Computed properties of Sc2NiSi4 (Ibam)

Sc2NiSi4 was modelled from Sc2FeC4 (Ibam; itself a constructed crystal) by replacing Fe by Ni, then replacing C by Si.

How was it computed?
Structure relaxed by r2SCAN in the program VASP. Also run on that structure: BEEF-vdW (VASP). Relaxed separately: PBEsol (VASP) and the machine-learned potential SevenNet-l3i5.

Computing times, on virtual CPUs of a shared AMD EPYC server
Method | k-points | One run
r2SCAN (VASP) | 8×8×8 | 13 min on 16 CPUs
PBEsol (VASP) | 8×8×8 | 2.7 min on 16 CPUs
BEEF-vdW (VASP) | 8×8×8 | 10 min on 8 CPUs
SevenNet-l3i5 | n/a | under 1 s on 1 CPU
One run is the wall time to compute the 14-atom cell from scratch, at fixed geometry with those k-points, plus any analysis of its bands, orbitals and charges, which differs between methods.

An atom moved by 0.9 Å as the cell relaxed, so its bonds may not be those that it was built with. A machine-learned potential finds that this structure, once disturbed, distorts and gains at least 15 meV per atom. The properties listed below are for a state with no moment on Ni. BEEF-vdW is a GGA with nonlocal correlation for dispersion forces, fitted with surface chemistry in mind. The density of states is a broadened average over interpolated bands, and can be 20% or more from the value at the Fermi level itself.

Where are the atoms?
Orthorhombic, Ibam (No. 72), with a = 8.244 Å, b = 10.892 Å, c = 5.289 Å
Si 8j (0.065, 0.3978, 0), 8j (0.347, 0.3727, 0)
Sc 8j (0.243, 0.1294, 0)
Ni 4a (0, 0, 1/4)

What does the calculation predict?
Formation energy (eV/atom): r2SCAN gives −0.450, PBEsol gives −0.520, SevenNet-l3i5 gives −0.471
Volume per atom (Å³): r2SCAN gives 16.96, PBEsol gives 16.29, SevenNet-l3i5 gives 16.65
Density of states within 0.4 eV of E_F (states/eV per atom): r2SCAN gives 0.40, PBEsol gives 0.51, BEEF-vdW gives 0.45

It has no band gap in r2SCAN, and the states at the Fermi level are mainly Sc d and Si p.

What is known of its stability?
At 0 K, SevenNet-l3i5 finds it unstable, with imaginary vibration at the zone centre (down to 187i cm⁻¹).